Relaxed structures from a DFT study of the gas-phase reaction MoOCl4 + SiH3OH → Mo(OSiH3)(OH)Cl4; second reactant: a molecular model of a lone silanol, in its smallest model, surface modeled: silica

They can include metastable forms and fragments. Learned potentials proposed many of the starting structures.

A free molecule (4 Cl, 4 H, 1 Mo, 2 O and 1 Si atoms, singlet), relaxed in ωB97X-D3(BJ):
12
pbc="F F F"
Mo 0.455 0.1 -1.029
Cl -1.862 0.182 -0.44
Cl 0.815 2.241 -0.253
Cl 0.285 -2.057 -1.756
Cl 2.612 0.073 -1.71
O -0.257 0.777 -2.569
H -1.172 1.055 -2.713
O 0.582 -0.459 0.675
Si -0.234 -0.469 2.155
H 0.824 -0.807 3.134
H -0.776 0.882 2.394
H -1.272 -1.518 2.114
